Relaxed point defects in Tm3NdS6 (P21/m)

Each is one defect in a periodic cell, named by the atoms that it adds and removes. Nearby atoms may have rearranged, and its site needn't be the most stable one. Unless it was free, the lattice is the bulk crystal's, which may come from another functional.

One interstitial Ag atom (AgNd6S36Tm18, charge +3), relaxed in r2SCAN:
61
Lattice="-0.0787 0 10.3535 10.6276 0 -0.0242 0 11.6394 0" pbc="T T T"
Tm 2.022 6.8 0.038
Tm 1.946 10.571 0.148
S 6.047 2.597 0.345
S 6.595 6.729 0.468
S 6.572 10.688 0.527
S 10.21 2.888 1.215
S 10.136 6.796 1.236
S 10.115 10.689 1.299
Tm 5.139 4.833 1.79
Tm 5.274 8.683 1.83
S 2.537 0.977 1.868
Ag 7.871 2.971 1.918
S 2.372 4.834 1.966
S 2.389 8.704 2.033
Tm 5.289 0.84 2.071
S 7.769 8.719 3.026
S 7.761 0.86 3.143
Tm 10.475 4.864 3.146
S 7.66 5.001 3.118
Tm 10.56 0.937 3.177
Tm 10.48 8.731 3.175
S 4.878 2.919 3.737
S 4.832 6.768 3.684
S 4.837 10.591 3.791
S 1.143 2.901 4.505
S 1.124 6.777 4.516
S 1.281 10.67 4.724
Nd 3.234 8.633 5.016
Nd 3.251 1.046 5.095
Nd 3.179 4.868 5.08
Nd 7.376 2.935 5.243
Nd 7.364 6.835 5.205
Nd 7.373 10.626 5.201
S 9.436 0.964 5.735
S 9.428 4.867 5.719
S 9.453 8.769 5.715
S 5.707 4.889 6.538
S 5.679 8.723 6.548
S 5.752 0.952 6.579
Tm 0.051 2.924 7.088
Tm 0.109 6.831 7.078
S 2.746 2.983 7.194
S 2.797 6.86 7.195
Tm 0.018 10.711 7.2
S 2.85 11.158 7.557
Tm 5.183 2.965 8.233
S 8.185 6.893 8.224
S 8.119 2.967 8.322
S 8.175 10.618 8.274
Tm 5.272 6.791 8.42
Tm 5.474 10.542 8.438
S 0.359 1.006 9.047
S 0.469 4.886 8.977
S 0.429 8.743 9.041
S 3.589 0.611 9.202
S 3.904 4.879 9.707
S 3.959 8.73 9.763
Tm 8.661 5.013 10.001
Tm 8.527 0.917 10.089
Tm 1.94 2.957 10.324
Tm 8.535 8.712 10.305

One interstitial Ag atom (AgNd12S72Tm36, charge +1), relaxed in r2SCAN:
121
Lattice="10.549 0 10.3293 10.7063 0 -10.3777 0.0787 11.6394 -10.3535" pbc="T T T"
Tm 10.637 8.725 -17.546
S 11.909 10.649 -16.118
Nd 7.515 10.671 -15.532
S 9.561 8.739 -14.97
Tm 10.846 6.81 -13.609
Tm 10.842 10.673 -13.574
S 13.564 6.789 -13.446
S 13.576 10.654 -13.432
S 8.321 6.792 -12.402
S 8.313 10.677 -12.401
Tm 5.47 10.674 -12.267
Tm 16.107 10.668 -12.28
S 11.178 4.87 -11.719
S 11.185 8.747 -11.683
S 4.139 8.726 -10.914
S 14.766 8.735 -10.938
Tm 12.722 2.913 -10.677
Tm 8.679 4.852 -10.446
Tm 12.745 6.861 -10.424
Tm 8.671 8.727 -10.442
Tm 2.117 10.6 -10.398
Tm 12.741 10.68 -10.317
S 6.665 6.788 -9.823
S 17.293 6.795 -9.849
S 6.666 10.664 -9.824
S 17.293 10.671 -9.847
S 10.275 2.909 -9.132
S 10.215 6.805 -9.12
S 10.213 10.672 -9.1
S 20.843 10.654 -9.144
Tm 5.322 4.849 -8.478
Tm 16.001 4.882 -8.493
Tm 5.32 8.719 -8.467
Tm 15.948 8.738 -8.492
S 2.463 8.714 -8.356
S 13.091 8.747 -8.38
S 13.081 0.639 -8.332
S 13.078 5.18 -8.338
Ag 13.465 2.91 -7.919
S 7.845 0.972 -7.312
S 7.845 4.851 -7.313
S 7.838 8.725 -7.305
S 18.465 8.737 -7.329
Tm 10.53 0.936 -7.192
Tm 10.529 4.883 -7.192
Tm 10.559 8.733 -7.192
S 4.908 2.909 -6.613
S 15.596 2.91 -6.563
S 4.907 6.783 -6.607
S 15.553 6.802 -6.61
S 4.926 10.655 -6.586
S 15.535 10.675 -6.631
S 11.844 2.909 -5.813
S 1.221 6.79 -5.782
S 11.831 6.808 -5.765
S 11.848 10.668 -5.807
Nd 7.44 2.91 -5.186
Nd 18.105 2.91 -5.17
Nd 3.267 4.854 -5.21
Nd 7.437 6.788 -5.179
Nd 18.07 6.802 -5.202
Nd 3.268 8.722 -5.2
Nd 13.896 8.736 -5.224
Nd 7.443 10.658 -5.177
Nd 13.91 0.917 -5.143
Nd 13.911 4.902 -5.141
S 20.125 4.863 -4.65
S 9.499 0.981 -4.613
S 9.499 4.839 -4.613
S 9.483 8.722 -4.617
S 5.793 0.978 -3.774
S 16.443 0.969 -3.78
S 5.793 4.844 -3.774
S 16.443 4.853 -3.779
S 5.799 8.724 -3.769
S 16.426 8.737 -3.793
Tm 10.767 10.651 -3.255
Tm 10.76 2.911 -3.192
Tm 10.763 6.788 -3.221
S 2.844 2.909 -3.065
S 13.49 2.908 -3.091
S 13.497 6.803 -3.078
S 13.485 10.668 -3.092
S 18.871 2.909 -2.082
S 8.239 2.909 -2.044
S 8.235 6.78 -2.047
S 8.243 10.664 -2.049
Tm 5.417 2.911 -1.905
Tm 16.02 2.911 -1.921
Tm 5.393 6.788 -1.914
Tm 16.028 6.793 -1.926
S 11.12 0.973 -1.312
S 11.12 4.848 -1.312
S 11.107 8.714 -1.328
S 4.053 0.976 -0.554
S 14.676 0.972 -0.58
S 4.054 4.845 -0.556
S 14.676 4.848 -0.581
Tm 8.606 0.969 -0.087
Tm 19.229 0.968 -0.117
Tm 8.607 4.851 -0.086
Tm 8.593 8.732 -0.089
Tm 12.664 2.91 0.038
Tm 12.662 6.78 0.036
S 6.593 2.91 0.54
S 17.227 2.91 0.505
S 10.139 2.909 1.257
S 10.134 6.787 1.254
Tm 5.295 0.936 1.885
Tm 15.872 0.969 1.851
S 13.019 0.974 1.991
S 13.019 4.849 1.991
S 7.766 0.973 3.059
S 7.767 4.85 3.059
Tm 10.487 0.966 3.156
Tm 10.487 4.853 3.157
S 11.772 2.909 4.54
Nd 13.816 0.966 5.119
S 9.42 0.958 5.728
Tm 10.666 2.911 7.065
S 11.021 0.952 8.99
